Relaxed point defects in InGaAs2 (P-4m2)

Each is one defect in a periodic cell, named by the atoms that it adds and removes. Nearby atoms may have rearranged, and its site needn't be the most stable one. Unless it was free, the lattice is the bulk crystal's, which may come from another functional.

One As vacancy (As23Ga12In12, charge +3), relaxed in r2SCAN+rVV10:
47
Lattice="-4.1358 -8.2716 -5.8971 4.1358 -8.2716 5.8971 -8.2716 4.1358 5.8971" pbc="T T T"
Ga -6.686 -6.203 -2.669
As -2.146 -12.414 -1.65
As -6.19 -8.293 -1.603
As -2.067 -8.306 -1.571
As -6.189 -4.119 -1.591
As -2.068 -4.11 -1.566
In -4.169 -12.355 -0.004
In -4.141 -8.222 0.022
In -4.135 -4.183 0.033
In 0.028 -8.292 0.05
In -8.256 -4.166 0.053
As -4.167 -10.313 1.566
As -8.233 -6.232 1.596
As -4.116 -6.207 1.623
As -0.005 -6.203 1.599
As -8.17 -2.057 1.56
As -4.141 -2.093 1.58
As -0.002 -2.004 1.639
As -0.037 -10.399 1.652
Ga -6.231 -10.334 2.902
Ga -2.153 -10.329 2.946
Ga -10.29 -6.19 2.904
Ga -2.113 -2.088 2.934
Ga -6.177 -6.192 2.957
Ga -2.052 -6.208 2.966
Ga -6.15 -2.078 2.994
Ga -9.856 -2.074 3.26
As 1.999 -8.268 4.247
As -6.116 -12.39 4.262
As -6.138 -8.298 4.282
As -2.065 -8.28 4.292
As -6.21 -4.148 4.317
As -2.068 -4.135 4.285
As -6.2 0.005 4.307
In -8.284 -7.932 5.604
In -0.022 -8.327 5.898
In -4.102 -8.235 5.911
In -4.129 -4.132 5.87
In -8.238 0.02 5.938
In -4.144 -0.014 5.901
As -0.09 -6.205 7.406
As -4.147 -6.179 7.475
As -4.134 -2.081 7.463
Ga -6.185 -6.227 8.806
Ga -2.108 -6.227 8.833
Ga -6.183 -2.068 8.785
In -4.129 -4.477 11.486

One As vacancy (As23Ga12In12, charge -3), relaxed in r2SCAN+rVV10:
47
Lattice="-4.1358 -8.2716 -5.8971 4.1358 -8.2716 5.8971 -8.2716 4.1358 5.8971" pbc="T T T"
Ga -2.524 -6.312 -3.238
Ga -5.778 -5.967 -3.216
Ga -2.097 -10.36 -2.917
As -6.137 -8.108 -1.701
As -2.048 -12.449 -1.581
As -2.048 -8.276 -1.617
As -2.07 -4.242 -1.649
As -6.196 -4.087 -1.553
In -0.026 -8.433 0.014
In -4.121 -8.293 -0.033
In -8.193 -8.237 -0.047
In -8.253 -4.081 0.025
In -4.099 -4.089 0.001
In -0.025 -4.062 -0.029
In -0.207 -13.144 0.328
As 0.004 -10.616 1.548
As -0.02 -6.229 1.533
As 0.014 -1.871 1.509
As -4.119 -10.337 1.59
As -8.277 -6.198 1.599
As -4.166 -6.21 1.588
As -4.123 -2.028 1.604
As -8.347 -2.059 1.663
Ga -2.079 -6.17 2.927
Ga 2.021 -6.228 2.948
Ga -6.232 -2.08 2.927
Ga -2.024 -1.955 2.937
Ga 2.04 -10.391 2.997
Ga -6.168 -10.331 2.987
Ga -2.022 -10.328 2.971
Ga -6.229 -6.275 3.009
As -6.179 -12.433 4.286
As 2.14 -8.286 4.329
As -2.061 -8.229 4.302
As -6.207 -4.161 4.315
As -2.067 -4.07 4.267
As -6.184 -0.006 4.307
As -6.358 -8.332 4.437
In -4.169 -8.319 5.887
In 0.036 -8.204 5.901
In -0.008 -4.167 5.891
In -4.125 -4.127 5.908
In -8.133 -11.905 5.998
As -4.151 -6.219 7.484
As 0.067 -6.179 7.544
As -4.122 -2.042 7.487
Ga -2.048 -6.222 8.806

One As vacancy (As23Ga12In12, charge +1), relaxed in r2SCAN+rVV10:
47
Lattice="-4.1358 -8.2716 -5.8971 4.1358 -8.2716 5.8971 -8.2716 4.1358 5.8971" pbc="T T T"
Ga -6.664 -6.207 -2.736
As -2.005 -12.426 -1.598
As -6.2 -8.29 -1.614
As -2.05 -8.303 -1.576
As -6.213 -4.119 -1.613
As -2.071 -4.1 -1.565
In -4.105 -12.376 -0.075
In -4.136 -8.234 0.009
In -8.329 -4.162 -0.025
In -4.163 -4.19 0.031
In -0.018 -16.023 0.11
In 0.001 -12.932 0.109
As 0.013 -10.585 1.538
As -4.138 -10.342 1.539
As 0 -6.205 1.533
As -8.181 -2.053 1.519
As 0.025 -1.83 1.546
As -8.26 -6.203 1.578
As -4.162 -6.225 1.633
As -4.123 -2.076 1.56
Ga -6.176 -10.34 2.928
Ga -2.063 -10.346 2.869
Ga -10.321 -6.217 2.921
Ga -2.043 -6.206 2.913
Ga 2.04 -6.212 2.932
Ga -2.037 -2.073 2.884
Ga -6.239 -6.233 2.993
Ga -6.154 -2.077 2.96
Ga -9.883 -2.063 3.217
As -2.052 -8.289 4.237
As -2.043 -4.128 4.245
As -6.273 -12.376 4.315
As -6.253 -8.318 4.328
As 2.105 -8.263 4.311
As -6.19 -4.145 4.302
As -6.203 0.007 4.29
In 0.002 -8.301 5.844
In -4.13 -8.238 5.822
In -8.225 -4.253 5.932
In -4.095 -4.112 5.868
In -4.15 -0.015 5.912
In -8.237 0.115 5.928
As -4.163 -6.197 7.44
As -0.142 -6.19 7.405
As -4.129 -2.077 7.484
Ga -6.205 -6.192 8.812
Ga -2.167 -6.184 8.865

One As vacancy (As23Ga12In12, charge -1), relaxed in r2SCAN+rVV10:
47
Lattice="-4.1358 -8.2716 -5.8971 4.1358 -8.2716 5.8971 -8.2716 4.1358 5.8971" pbc="T T T"
Ga -2.143 -10.317 -2.991
Ga -5.594 -6.178 -2.83
Ga -2.697 -6.192 -2.849
As -2.055 -12.417 -1.662
As -6.177 -8.256 -1.556
As -2.132 -8.297 -1.588
As -2.117 -4.104 -1.591
As -6.172 -4.109 -1.524
In -4.063 -12.466 0.005
In -0.031 -8.393 -0.019
In -8.314 -4.076 0.017
In -0.023 -4.023 -0.017
In -4.138 -8.348 0.071
In -4.128 -4.049 0.086
As 0.032 -10.609 1.478
As -0.043 -6.21 1.501
As -0.065 -1.816 1.489
As -4.061 -10.403 1.624
As -8.313 -6.181 1.573
As -4.15 -6.21 1.592
As -8.599 -2.06 1.677
As -4.224 -2.016 1.681
Ga -6.147 -10.356 2.929
Ga -6.241 -6.222 2.94
Ga -2.071 -6.212 2.944
Ga 2.012 -6.213 2.884
Ga -1.96 -10.371 2.966
Ga -6.387 -2.07 2.955
Ga -2.061 -2.022 2.969
As 2.061 -8.287 4.228
As -6.209 -12.417 4.275
As -6.198 -8.298 4.288
As -2.017 -8.282 4.314
As -6.227 -4.15 4.298
As -2.015 -4.13 4.29
As -6.223 0.016 4.282
In -8.299 -11.893 5.843
In -8.274 -8.833 5.858
In -4.128 -8.336 5.891
In 0.062 -8.241 5.931
In -4.108 -4.127 5.863
In -4.157 0.012 5.895
As -4.027 -6.216 7.438
As -4.119 -2.068 7.469
As 0.342 -6.202 7.562
Ga -6.161 -6.232 8.779
Ga -1.901 -6.201 8.803

One As vacancy (As23Ga12In12, charge +2, atomic moments summing to 0.4 μB), relaxed in r2SCAN+rVV10:
47
Lattice="-4.1358 -8.2716 -5.8971 4.1358 -8.2716 5.8971 -8.2716 4.1358 5.8971" pbc="T T T"
Ga -6.666 -6.206 -2.706
As -2.093 -12.431 -1.625
As -6.193 -8.292 -1.607
As -2.063 -8.304 -1.579
As -6.188 -4.121 -1.607
As -2.067 -4.115 -1.572
In -4.138 -8.225 0.013
In -8.275 -4.166 0.009
In -4.141 -4.19 0.033
As -4.141 -10.327 1.545
As -0.018 -6.205 1.544
As -8.164 -2.056 1.533
As -0.006 -10.49 1.594
As -8.246 -6.22 1.585
As -4.15 -6.218 1.632
As -4.123 -2.082 1.564
As 0.019 -1.924 1.592
Ga -6.186 -10.33 2.91
Ga -2.097 -10.334 2.907
Ga -10.298 -6.206 2.921
Ga -2.053 -6.204 2.933
Ga -2.067 -2.077 2.908
Ga -6.22 -6.206 2.984
Ga -6.145 -2.076 2.972
Ga -9.865 -2.076 3.226
As -6.179 -12.373 4.287
As -6.194 -8.309 4.303
As -2.06 -8.279 4.261
As 2.038 -8.255 4.273
As -6.202 -4.141 4.311
As -2.065 -4.13 4.261
As -6.197 0.005 4.3
In -8.277 -12.253 5.835
In -8.283 -8.448 5.853
In -0.02 -8.303 5.875
In -4.116 -8.238 5.862
In -8.241 -4.218 5.929
In -4.118 -4.116 5.874
In -0.017 -4.099 5.856
In -4.143 -0.02 5.907
In -8.237 0.076 5.921
As -0.124 -6.191 7.416
As -4.156 -6.188 7.457
As -4.133 -2.078 7.484
Ga -6.189 -6.212 8.819
Ga -6.232 -2.07 8.792
Ga -2.151 -6.205 8.863

One As vacancy (As23Ga12In12, charge -2, atomic moments summing to 0.6 μB), relaxed in r2SCAN+rVV10:
47
Lattice="-4.1358 -8.2716 -5.8971 4.1358 -8.2716 5.8971 -8.2716 4.1358 5.8971" pbc="T T T"
Ga -2.635 -6.211 -3.062
Ga -5.637 -6.151 -3.032
Ga -2.111 -10.319 -2.945
As -2.047 -12.427 -1.62
As -2.097 -8.263 -1.604
As -6.171 -8.217 -1.6
As -2.095 -4.158 -1.61
As -6.184 -4.14 -1.555
In 0.004 -16.009 0.037
In -0.031 -8.404 -0.009
In -8.258 -8.255 -0.013
In -4.13 -8.33 0.025
In -8.283 -4.075 0.012
In -4.124 -4.069 0.04
In -0.026 -4.023 -0.017
In -0.03 -13.015 0.082
As 0.014 -10.61 1.508
As -0.028 -6.212 1.515
As -0.025 -1.827 1.515
As -4.089 -10.382 1.608
As -8.296 -6.184 1.584
As -4.152 -6.211 1.587
As -4.172 -2.029 1.647
As -8.472 -2.06 1.67
Ga -2.07 -6.204 2.934
Ga 2.016 -6.22 2.92
Ga -6.312 -2.062 2.937
Ga -6.161 -10.352 2.95
Ga -1.996 -10.381 2.973
Ga -6.231 -6.228 2.961
Ga -2.046 -2.007 2.965
As -6.219 -12.412 4.301
As -6.239 -8.304 4.333
As -2.032 -8.275 4.3
As 2.081 -8.284 4.28
As -6.216 -4.146 4.305
As -2.035 -4.12 4.284
As -6.211 0.016 4.299
In -4.129 -8.329 5.892
In 0.037 -8.224 5.929
In 0.039 -4.195 5.906
In -4.117 -4.13 5.883
As -4.095 -6.217 7.46
As -4.128 -2.062 7.482
As 0.208 -6.195 7.571
Ga -6.201 -6.241 8.836
Ga -1.983 -6.197 8.809

One As vacancy (As23Ga12In12, charge -4, atomic moments summing to 0.6 μB), relaxed in r2SCAN+rVV10:
47
Lattice="-4.1358 -8.2716 -5.8971 4.1358 -8.2716 5.8971 -8.2716 4.1358 5.8971" pbc="T T T"
Ga -5.653 -6.197 -3.317
Ga -2.597 -6.2 -3.332
Ga -2.094 -10.358 -2.891
As -2.074 -8.213 -1.665
As -2.076 -4.197 -1.666
As -6.18 -8.217 -1.65
As -6.194 -4.189 -1.648
As -1.962 -12.43 -1.53
In -4.129 -4.089 -0.05
In -0.048 -8.351 -0.02
In -8.231 -8.268 -0.025
In -4.122 -8.32 -0.043
In -8.26 -4.085 -0.046
In -0.047 -4.065 -0.024
In 0.015 -15.997 0.339
In 0.017 -12.994 0.361
As 0 -10.472 1.548
As -4.142 -6.205 1.549
As -4.132 -10.36 1.593
As -8.285 -6.187 1.576
As 0.002 -6.205 1.553
As -8.356 -2.073 1.631
As -4.114 -2.053 1.594
As 0.009 -1.951 1.556
Ga -6.208 -6.236 2.948
Ga -2.069 -6.208 2.921
Ga -6.236 -2.055 2.894
Ga -6.188 -10.354 2.996
Ga -2.034 -10.367 2.965
Ga 2.019 -10.326 3.008
Ga 2.032 -6.209 3.003
Ga -2.026 -2.046 2.972
As -2.062 -8.267 4.303
As -6.208 -4.137 4.291
As -2.055 -4.144 4.304
As -6.207 0.011 4.298
As -6.299 -12.413 4.361
As -6.299 -8.283 4.355
As 2.155 -8.262 4.372
In -4.165 -8.314 5.883
In 0.031 -8.208 5.909
In 0.046 -4.198 5.902
In -4.139 -4.142 5.911
As -4.166 -6.22 7.491
As -4.146 -2.061 7.502
As 0.083 -6.198 7.57
Ga -2.054 -6.17 8.822

One Ga vacancy (As24Ga11In12, charge -3), loosely relaxed in r2SCAN+rVV10:
47
Lattice="-4.1358 -8.2716 -5.8971 4.1358 -8.2716 5.8971 -8.2716 4.1358 5.8971" pbc="T T T"
As -3.945 -6.191 -4.097
Ga -6.143 -6.2 -3.017
Ga -2.077 -10.307 -2.858
As -2.076 -8.125 -1.782
As -2.073 -4.302 -1.793
As -2.052 -12.435 -1.584
As -6.193 -8.26 -1.583
As -6.207 -4.146 -1.579
In -4.023 -8.294 -0.071
In -0.116 -8.313 -0.084
In -4.025 -4.106 -0.086
In -0.124 -4.093 -0.083
In -4.133 -12.407 0.004
In -8.274 -8.247 -0.01
In -0.015 -16.421 0.106
In -0.01 -12.514 0.093
In -8.234 -4.021 0.081
As -4.139 -6.199 1.544
As -0.018 -6.204 1.522
As -4.146 -10.327 1.594
As 0.013 -10.332 1.582
As -8.286 -6.192 1.594
As -4.135 -2.072 1.577
As 0.011 -2.073 1.581
As -8.462 -2.056 1.768
Ga -6.202 -6.205 2.943
Ga -2.071 -6.205 2.914
Ga 2.033 -6.208 2.921
Ga -6.271 -2.06 2.858
Ga -2.058 -2.044 2.936
Ga -2.049 -10.362 2.95
Ga 2.062 -10.384 3.038
Ga -6.211 -10.339 2.988
As -6.199 -8.264 4.342
As -2.08 -8.269 4.298
As 2.089 -8.248 4.314
As -6.216 -4.124 4.293
As -2.072 -4.133 4.294
As -6.219 -0.007 4.307
As -6.204 -12.4 4.359
In 0.002 -8.262 5.891
In -4.153 -4.146 5.891
In -4.109 -8.369 5.975
As -4.152 -6.203 7.49
As -0.021 -6.198 7.501
As -4.137 -2.061 7.48
Ga -2.091 -6.19 8.874

One Ga vacancy (As24Ga11In12, charge -2, atomic moments summing to 0.6 μB), loosely relaxed in r2SCAN+rVV10:
47
Lattice="-4.1358 -8.2716 -5.8971 4.1358 -8.2716 5.8971 -8.2716 4.1358 5.8971" pbc="T T T"
As -3.901 -6.19 -4.05
Ga -6.138 -6.198 -3.021
Ga -2.067 -10.323 -2.938
As -2.084 -4.272 -1.768
As -2.081 -8.175 -1.738
As -2.053 -12.419 -1.583
As -6.203 -8.262 -1.599
As -6.217 -4.146 -1.585
In -4.072 -8.278 -0.056
In -0.069 -8.293 -0.088
In -4.057 -4.114 -0.073
In -0.097 -4.108 -0.089
In -8.273 -8.258 -0.015
In -0.014 -16.405 0.093
In -0.002 -12.527 0.076
In -8.241 -4 0.08
As -0.016 -6.201 1.537
As -4.138 -10.33 1.588
As 0 -10.34 1.575
As -8.268 -6.189 1.578
As -4.142 -6.197 1.554
As -4.138 -2.073 1.573
As -0.005 -2.065 1.566
As -8.507 -2.065 1.818
Ga -6.28 -2.061 2.847
Ga -2.076 -6.21 2.925
Ga 2.041 -6.202 2.913
Ga -2.067 -2.053 2.937
Ga -2.056 -10.356 2.959
Ga 2.069 -10.364 2.993
Ga -6.207 -10.337 2.98
Ga -6.204 -6.207 2.95
As -6.194 -8.271 4.344
As -2.084 -8.273 4.307
As 2.083 -8.242 4.315
As -6.197 -4.122 4.288
As -2.069 -4.137 4.291
As -6.21 -0.012 4.3
As -6.202 -12.388 4.359
In -0.004 -8.261 5.895
In -4.142 -4.147 5.891
In -0.002 -4.137 5.898
In -4.118 -8.385 5.984
As -4.138 -6.207 7.492
As -0.014 -6.195 7.5
As -4.135 -2.062 7.484
Ga -2.081 -6.189 8.885

One In vacancy (As24Ga12In11, charge -3), loosely relaxed in r2SCAN+rVV10:
47
Lattice="-4.1358 -8.2716 -5.8971 4.1358 -8.2716 5.8971 -8.2716 4.1358 5.8971" pbc="T T T"
Ga -2.195 -10.364 -3.027
Ga -6.098 -6.194 -3.026
Ga -2.194 -6.191 -3.031
As -2.033 -12.411 -1.605
As -6.214 -8.272 -1.616
As -2.081 -8.277 -1.627
As -6.232 -4.143 -1.599
As -2.066 -4.139 -1.602
In -8.417 -4.137 -0.107
In -4.095 -12.436 0.001
In -4.147 -8.285 -0.015
In -0.028 -8.272 -0.009
In -4.146 -4.112 -0.008
In 0.013 -12.518 0.088
In -0.02 -4.029 0.089
As -0.016 -14.779 1.389
As -0.024 -1.773 1.397
As -4.145 -10.35 1.6
As 0.025 -10.346 1.601
As -8.305 -6.183 1.57
As -4.146 -6.206 1.587
As 0.019 -6.201 1.602
As -8.296 -2.096 1.576
As -4.128 -2.047 1.594
Ga -2.056 -10.34 2.947
Ga -6.234 -6.219 2.94
Ga -1.965 -2.076 2.88
Ga -6.217 -2.05 2.933
Ga -6.208 -10.44 3.014
Ga -2.057 -6.217 2.953
Ga 2.071 -10.228 3.057
Ga 2.076 -6.319 3.053
As -6.209 -8.288 4.303
As -2.026 -8.276 4.328
As -6.204 -4.134 4.3
As -2.049 -4.133 4.295
As -6.241 0.014 4.308
As -6.529 -12.405 4.458
As 2.431 -8.272 4.528
In 0.16 -8.263 5.831
In -4.128 -8.269 5.91
In -4.123 -4.132 5.909
In -4.147 0.001 5.886
As -4.137 -6.201 7.505
As 0.008 -6.221 7.503
As -4.141 -2.059 7.498
Ga -2.056 -6.104 8.91

One In vacancy (As24Ga12In11, charge -2, atomic moments summing to 0.6 μB), relaxed in r2SCAN+rVV10:
47
Lattice="-4.1358 -8.2716 -5.8971 4.1358 -8.2716 5.8971 -8.2716 4.1358 5.8971" pbc="T T T"
Ga -2.123 -10.334 -2.979
Ga -6.143 -6.21 -3.002
Ga -2.139 -6.206 -2.992
As -2.043 -12.438 -1.626
As -6.234 -8.261 -1.585
As -2.06 -8.268 -1.593
As -6.228 -4.146 -1.603
As -2.084 -4.111 -1.62
In -8.421 -4.133 -0.12
In 0.01 -12.559 0.028
In -4.091 -12.435 0.002
In -4.145 -8.286 -0.003
In -0.001 -8.273 0.011
In -4.149 -4.115 -0.002
In -0.022 -3.996 0.009
As -0.005 -14.78 1.478
As -0.007 -1.806 1.505
As -4.15 -10.356 1.597
As 0.019 -10.39 1.582
As -8.296 -6.166 1.575
As -4.149 -6.203 1.592
As 0.017 -6.152 1.581
As -8.293 -2.099 1.574
As -4.135 -2.033 1.583
Ga -2.06 -10.349 2.935
Ga -2.056 -6.207 2.942
Ga -6.22 -2.049 2.934
Ga -2.023 -2.042 2.919
Ga -6.207 -10.468 3.015
Ga 2.064 -10.219 3.02
Ga 2.069 -6.329 3.012
Ga -6.233 -6.22 2.95
As -6.201 -8.312 4.292
As -2.03 -8.277 4.306
As -6.2 -4.13 4.3
As -2.044 -4.128 4.294
As -6.229 0.037 4.283
As -6.535 -12.42 4.473
As 2.404 -8.27 4.491
In 0.157 -8.263 5.802
In -4.122 -8.271 5.907
In -4.119 -4.136 5.91
In -4.173 0.004 5.911
As -4.136 -6.207 7.503
As 0.007 -6.235 7.485
As -4.137 -2.064 7.502
Ga -2.052 -6.081 8.892

One interstitial As atom (As25Ga12In12, charge +1), relaxed in r2SCAN+rVV10:
49
Lattice="-4.1358 -8.2716 -5.8971 4.1358 -8.2716 5.8971 -8.2716 4.1358 5.8971" pbc="T T T"
Ga -6.469 -6.182 -3.046
As -3.353 -5.816 -2.316
As -6.211 -8.243 -1.691
As -6.226 -4.125 -1.678
As -2.107 -12.549 -1.638
As -1.908 -8.825 -1.511
As -2.203 -3.837 -1.528
In -4.089 -8.135 -0.171
In -8.266 -4.226 -0.12
In -4.167 -12.324 -0.036
In -0.047 -4.186 -0.036
In -12.387 -4.116 0.011
In -4.272 -3.934 0.097
As -0.338 -14.324 1.419
As -4.199 -10.224 1.49
As -8.237 -6.262 1.507
As -4.126 -6.13 1.511
As -8.028 -2.145 1.457
As 0.007 -2.091 1.53
As -0.07 -10.339 1.631
As -0.034 -6.236 1.558
As -4.111 -1.905 1.634
Ga -10.307 -6.504 2.795
Ga -6.24 -10.33 2.871
Ga -2.196 -10.31 2.914
Ga 1.985 -10.193 2.905
Ga -6.175 -6.211 2.875
Ga -2.103 -6.213 2.913
Ga -9.724 -2.858 2.93
Ga -2.026 -2.06 2.911
Ga -6.107 -2.052 2.997
As -6.218 -8.266 4.237
As -2.054 -4.131 4.229
As -6.244 -12.37 4.265
As -2.147 -8.264 4.288
As 2.048 -8.232 4.335
As -6.159 -4.158 4.26
As -6.252 0.018 4.297
In -8.295 -8.11 5.77
In -4.092 -4.149 5.844
In -4.12 -0.044 5.817
In -4.218 -8.246 5.902
In -0.072 -8.184 5.854
In -8.142 -4.194 5.939
As -0.229 -6.123 7.426
As -4.167 -2.089 7.427
As -4.239 -6.181 7.473
Ga -2.213 -6.186 8.849
Ga -6.216 -2.142 8.794

One interstitial As atom (As25Ga12In12, charge +3), relaxed in r2SCAN+rVV10:
49
Lattice="-4.1358 -8.2716 -5.8971 4.1358 -8.2716 5.8971 -8.2716 4.1358 5.8971" pbc="T T T"
As -4.141 -8.239 -2.966
Ga -6.335 -6.068 -2.934
As -2.092 -12.443 -1.591
As -6.248 -8.254 -1.573
As -2.02 -8.261 -1.573
As -2.096 -4.066 -1.586
As -6.2 -4.078 -1.55
In -4.142 -12.374 0.008
In -8.269 -4.104 0.017
In -4.137 -4.133 0.019
In -4.13 -8.254 0.174
As -0.007 -14.388 1.593
As -4.124 -10.363 1.631
As -0.021 -10.358 1.622
As -8.196 -6.161 1.604
As -4.122 -6.149 1.637
As -0.005 -6.147 1.61
As -4.168 -2.05 1.559
As 0.009 -2.111 1.587
As -8.212 -2.035 1.577
Ga -10.227 -6.293 2.946
Ga -10.217 -1.947 2.941
Ga -6.194 -10.336 2.957
Ga -2.078 -10.311 2.989
Ga -6.17 -6.211 2.996
Ga -2.065 -6.206 2.976
Ga -2.181 -2.17 2.955
Ga -6.184 -2.079 2.954
As -6.152 -12.403 4.288
As -6.142 -8.284 4.302
As -2.051 -8.254 4.307
As 2.02 -8.261 4.266
As -2.066 -4.168 4.332
As -6.197 -4.129 4.305
As -6.141 0.019 4.256
In -8.248 -8.11 5.761
In -8.242 -0.11 5.756
In -4.094 -8.235 5.91
In -0.003 -8.249 5.898
In -4.132 -4.141 5.901
In -8.131 -4.119 6.018
In -4.259 0.005 6.035
As -4.133 -6.188 7.494
As -0.043 -6.179 7.452
As -4.113 -2.095 7.503
Ga -6.182 -6.179 8.822
Ga -2.075 -6.174 8.826
Ga -6.177 -2.069 8.831
In -4.14 -4.115 11.625

One interstitial As atom (As25Ga12In12, charge -1), loosely relaxed in r2SCAN+rVV10:
49
Lattice="-4.1358 -8.2716 -5.8971 4.1358 -8.2716 5.8971 -8.2716 4.1358 5.8971" pbc="T T T"
Ga -6.451 -6.219 -2.749
As -2.057 -12.363 -1.662
As -6.211 -8.302 -1.484
As -2.033 -8.283 -1.531
As -6.262 -4.118 -1.495
As -2.053 -4.072 -1.519
In -4.136 -4.097 0.029
In -4.044 -12.475 0.057
In -8.298 -8.253 0.07
In -4.106 -8.278 0.056
In -8.378 -4.059 0.054
In 0.003 -4.095 0.083
As -1.289 -14.459 1.042
As -4.154 -10.37 1.607
As -0.095 -10.382 1.601
As -8.246 -6.152 1.596
As -4.068 -6.173 1.581
As 0.001 -6.208 1.613
As -4.017 -2.045 1.631
As 0.029 -2.004 1.64
As -8.049 -2.059 1.705
Ga -6.237 -10.36 2.943
Ga 1.964 -10.378 2.902
Ga -10.304 -6.162 2.939
Ga -6.136 -6.168 2.892
Ga -2.123 -10.357 2.997
Ga -2.045 -6.228 2.999
Ga 2.062 -6.219 2.959
Ga -6.023 -2.057 3.022
Ga -2.003 -2.075 3.021
Ga -10.097 -2.032 3.151
As 2.03 -8.339 4.219
As -6.18 -8.224 4.188
As -6.264 -12.459 4.26
As -6.161 -4.15 4.323
As -2.071 -8.295 4.352
As -2.004 -4.158 4.353
As -6.219 0.008 4.362
In -8.24 -8.197 5.83
In -4.195 -8.351 5.908
In 4.073 -8.302 5.882
In 0.046 -8.243 5.92
In -8.233 -4.155 5.938
In -4.1 -4.172 5.912
As -6.98 -10.283 6.935
As -4.264 -6.258 7.459
As -4.161 -2.093 7.487
As -0.22 -6.239 7.564
Ga -2.254 -6.244 8.844

One interstitial As atom (As25Ga12In12, charge -3), loosely relaxed in r2SCAN+rVV10:
49
Lattice="-4.1358 -8.2716 -5.8971 4.1358 -8.2716 5.8971 -8.2716 4.1358 5.8971" pbc="T T T"
Ga -6.383 -6.253 -3.03
As -3.097 -7.546 -2.804
As -2.048 -12.549 -1.729
As -6.283 -4.16 -1.671
As -6.324 -8.299 -1.603
As -2.036 -4.072 -1.591
As -1.919 -9.566 -0.701
In -4.054 -8.119 -0.269
In -4.17 -4.148 -0.116
In -4.04 -12.303 -0.045
In -0.067 -12.251 -0.024
In -8.305 -4.125 -0.005
In -0.047 -4.107 0.073
As -0.23 -14.4 1.509
As 0.024 -10.156 1.504
As -4.102 -6.2 1.508
As -4.016 -2.058 1.478
As -8.073 -2.017 1.492
As -4.241 -10.247 1.564
As -8.262 -6.199 1.587
As 0.056 -6.228 1.577
As 0.019 -2.035 1.575
Ga -2.072 -10.376 2.814
Ga -6.03 -2.123 2.839
Ga 1.977 -10.421 2.904
Ga -6.152 -6.268 2.901
Ga -2.018 -6.215 2.871
Ga -10.351 -6.065 2.91
Ga -2.031 -2.085 2.924
Ga -6.213 -10.435 2.967
Ga 2.069 -6.359 2.98
Ga -9.457 -2.083 3.51
As 2.008 -8.399 4.248
As -2.096 -8.289 4.209
As -6.084 -4.186 4.221
As -6.235 -8.318 4.293
As -2.011 -4.163 4.267
As -6.266 -0.081 4.287
As -6.299 -12.473 4.358
In -8.381 -3.595 5.328
In -4.127 -8.226 5.832
In -0.053 -8.223 5.837
In 3.981 -8.23 5.894
In -4.069 -4.151 5.872
In -4.228 -0.026 5.911
As -0.162 -6.154 7.428
As -4.19 -6.205 7.48
As -4.151 -2.115 7.488
Ga -2.155 -6.26 8.866

One interstitial As atom (As25Ga12In12, charge +2, atomic moments summing to 0.6 μB), relaxed in r2SCAN+rVV10:
49
Lattice="-4.1358 -8.2716 -5.8971 4.1358 -8.2716 5.8971 -8.2716 4.1358 5.8971" pbc="T T T"
Ga -6.469 -6.19 -3.045
As -3.439 -5.837 -2.205
As -6.214 -8.245 -1.683
As -6.216 -4.123 -1.681
As -2.095 -12.523 -1.624
As -2.161 -3.875 -1.552
As -1.978 -8.71 -1.549
In -4.158 -8.183 -0.072
In -8.266 -4.25 -0.116
In -4.264 -3.953 0.105
As -0.286 -14.375 1.449
As -8.006 -2.121 1.416
As -4.196 -10.272 1.519
As -8.244 -6.267 1.516
As -4.139 -6.134 1.539
As -0.001 -2.105 1.542
As -0.086 -10.333 1.592
As -0.032 -6.233 1.57
As -4.098 -1.9 1.617
Ga -10.312 -6.476 2.803
Ga -6.248 -10.327 2.879
Ga -2.177 -10.307 2.913
Ga 1.975 -10.195 2.871
Ga -6.196 -6.201 2.892
Ga -2.102 -6.199 2.913
Ga -9.714 -2.766 2.869
Ga -2.031 -2.066 2.921
Ga -6.095 -2.048 2.992
As -6.221 -8.266 4.233
As -2.072 -4.129 4.237
As -6.232 -12.37 4.261
As -2.123 -8.257 4.267
As 2.057 -8.239 4.322
As -6.174 -4.147 4.258
As -6.237 0.027 4.281
In -8.275 -8.152 5.795
In -4.197 -8.221 5.85
In -0.058 -8.179 5.838
In -4.111 -4.157 5.847
In -0.038 -4.064 5.845
In -4.126 -0.058 5.827
In -8.171 -4.158 5.913
In -8.276 -0.056 5.876
In -8.245 4.109 5.89
As -0.212 -6.128 7.416
As -4.166 -2.099 7.432
As -4.231 -6.198 7.467
Ga -2.202 -6.175 8.838
Ga -6.21 -2.126 8.798

One interstitial As atom (As25Ga12In12, charge -2, atomic moments summing to 0.5 μB), loosely relaxed in r2SCAN+rVV10:
49
Lattice="-4.1358 -8.2716 -5.8971 4.1358 -8.2716 5.8971 -8.2716 4.1358 5.8971" pbc="T T T"
Ga -6.335 -6.222 -3.044
As -3.08 -7.664 -2.749
As -2.091 -12.568 -1.76
As -6.272 -4.137 -1.674
As -6.327 -8.288 -1.633
As -2.054 -4.109 -1.63
As -1.98 -9.581 -0.773
In -4.137 -8.182 -0.185
In -4.078 -12.331 -0.053
In -0.104 -12.252 -0.066
In -4.171 -4.154 -0.112
In -0.12 -16.425 0.017
In -8.29 -4.108 -0.011
In -0.05 -4.076 0.011
As 0.04 -10.169 1.506
As -4.119 -6.2 1.511
As -4.01 -2.063 1.471
As -8.04 -2.017 1.519
As 0.007 -2.017 1.537
As -0.134 -14.338 1.564
As -4.245 -10.282 1.579
As -8.243 -6.189 1.569
As 0.014 -6.179 1.553
Ga -2.072 -10.347 2.825
Ga -10.342 -6.168 2.848
Ga 2.019 -10.404 2.904
Ga 2.039 -6.381 2.938
Ga -6.163 -6.248 2.914
Ga -2.051 -6.21 2.879
Ga -6.001 -2.086 2.859
Ga -2.026 -2.083 2.912
Ga -6.227 -10.413 2.981
Ga -9.505 -2.122 3.466
As -2.1 -8.277 4.221
As -6.1 -4.149 4.223
As 2.027 -8.389 4.264
As -6.24 -8.296 4.3
As -2.039 -4.153 4.257
As -6.245 -0.049 4.285
As -6.283 -12.449 4.361
In -8.349 -3.786 5.51
In -0.048 -8.229 5.833
In -4.136 -8.219 5.85
In -4.083 -4.131 5.879
In -4.209 -0.016 5.908
As -0.128 -6.162 7.427
As -4.164 -6.19 7.478
As -4.156 -2.097 7.492
Ga -2.126 -6.23 8.86
